Relaxed structures: amorphous SiO2/HfO2 with an oxide layer of 75% Ba and 25% In

Each slab has the added oxide between SiO2 below and HfO2 above. Learned potentials melted, quenched and relaxed it. DFT then relaxed only its middle, for up to 12 steps.

A slab (Ba6Hf24In2O105Si24), relaxed in r2SCAN:
161
Lattice="10.5 0 0 0 10.5 0 0 0 30" pbc="T T F"
O 0.847 8.879 5.327
O 0.932 1.259 5.543
O 0.265 6.257 5.654
O 2.784 7.264 5.669
Si 1.23 7.497 6.097
O 1.045 3.868 6.248
Si 0.783 10.255 6.178
O 8.918 4.305 6.316
O 5.348 8.243 6.279
O 4.71 5.647 6.407
Si 4.135 7.156 6.526
Si 10.377 4.962 6.561
Si 1.398 2.364 6.672
O 9.794 10.191 6.775
O 8.168 1.87 6.898
O 2.973 2.084 6.973
O 4.761 0.127 7.064
O 6.418 3.913 7.094
O 2.071 10.156 7.197
Si 7.937 3.423 7.271
Si 5.804 9.42 7.348
O 7.31 9.97 7.279
Si 8.584 0.428 7.522
Si 3.33 0.616 7.603
Si 5.347 4.935 7.723
O 1.03 7.616 7.727
O 0.608 2.029 8.053
O 10.328 5.417 8.123
O 3.703 7.353 8.085
O 4.253 4.157 8.632
O 5.888 6.121 8.745
O 8.192 3.64 8.845
Si 0.256 6.779 8.892
O 5.713 8.797 8.851
O 9.165 0.664 9.043
Si 4.938 7.411 9.142
O 3.46 0.611 9.21
Si 0.098 1.386 9.46
O 0.884 0.009 9.811
O 1.61 6.393 9.874
O 9.621 7.185 9.883
Si 7.583 3.327 10.339
Si 4.536 3.928 10.254
O 6.122 4.037 10.36
O 7.228 1.74 10.514
O 4.181 7.359 10.563
Si 3.722 1.005 10.741
O 10.495 2.355 10.692
O 3.805 2.601 10.713
Ba 8.576 9.202 10.746
Si 2.563 7.217 10.923
O 2.012 8.672 11.118
O 5.107 0.352 11.226
Si 1.32 10.104 11.333
O 4.091 4.926 11.465
O 8.335 3.971 11.581
Ba 0.156 4.753 11.578
O 2.53 0.609 11.744
Si 6.448 1.057 11.809
O 0.05 10.07 12.271
O 2.362 6.455 12.355
O 7.429 0.01 12.464
O 6.093 2.308 12.785
Si 3.303 5.212 12.881
Ba 6.687 5.586 13.019
O 2.299 3.972 13.2
Ba 9.448 1.573 13.314
O 4.251 5.628 14.085
O 10.466 3.903 14.3
Si 6.21 2.414 14.427
O 8.301 6.78 14.466
Si 1.5 3.577 14.622
O 7.041 3.736 14.727
O 5.384 9.46 14.716
O 7.174 1.15 14.895
O 4.743 2.228 14.99
O 1.723 2.073 15.161
Si 6.7 10.143 15.36
O 8.101 9.302 15.45
O 2.303 4.36 15.816
Si 8.551 7.724 15.758
O 10.126 7.534 16.193
Ba 8.794 4.715 16.286
In 3.833 5.739 16.288
Hf 4.121 9.276 16.378
Hf 3.479 2.473 16.493
O 3.237 0.513 16.716
O 4.893 7.402 16.655
O 2.298 8.394 16.681
O 6.055 10.414 16.845
O 4.866 4.059 16.953
O 7.7 7.133 17.02
Ba 0.748 0.548 17.363
Hf 0.921 7.46 17.774
O 2.312 5.677 18.125
O 2.17 2.684 18.187
O 9.962 2.762 18.263
O 4.599 2.096 18.426
O 10.209 5.786 18.441
In 6.178 7.58 18.398
O 10.355 8.981 18.52
O 4.571 9.265 18.5
Hf 5.894 0.447 18.794
Hf 5.797 3.875 18.772
Hf 0.966 4.168 18.826
O 5.082 5.804 18.86
O 7.686 4.531 19.102
O 7.4 9.784 19.115
O 7.07 2.086 19.15
O 2.204 7.686 19.631
O 2.244 0.467 19.853
Hf 8.886 2.4 19.896
O 7.643 7.414 19.87
Hf 3.249 2.205 20.008
Hf 8.879 5.893 20.038
Hf 3.426 5.986 19.976
Hf 9.029 9.13 20.001
Hf 3.313 9.271 20.111
O 2.246 4.12 20.326
O 9.67 0.606 20.397
O 4.761 0.525 20.529
O 4.777 3.841 20.477
O 10.016 4.052 20.512
O 10.071 7.46 20.627
O 4.596 7.602 20.602
O 3.535 2.29 22.163
O 8.782 2.288 22.16
O 3.53 5.782 22.165
O 8.779 5.782 22.167
O 3.533 9.281 22.167
O 8.782 9.279 22.165
O 0.808 2.285 22.36
O 6.059 2.283 22.355
O 0.805 5.784 22.369
O 6.056 5.782 22.363
O 0.807 9.281 22.363
O 6.057 9.282 22.36
Hf 4.945 0.533 22.649
Hf 10.196 0.533 22.647
Hf 4.942 4.032 22.648
Hf 4.942 7.531 22.649
Hf 10.192 4.033 22.652
Hf 10.193 7.533 22.655
Hf 2.28 2.284 23.747
Hf 7.529 2.284 23.744
Hf 7.528 9.281 23.748
Hf 2.279 5.782 23.752
Hf 7.527 5.781 23.75
Hf 2.278 9.281 23.75
O 3.573 0.535 24.119
O 8.821 0.535 24.114
O 3.571 4.032 24.122
O 8.821 4.032 24.124
O 3.57 7.532 24.12
O 8.82 7.533 24.125
O 1.133 0.534 24.173
O 6.382 0.535 24.173
O 1.13 4.031 24.179
O 6.38 4.031 24.173
O 1.13 7.535 24.183
O 6.379 7.533 24.176
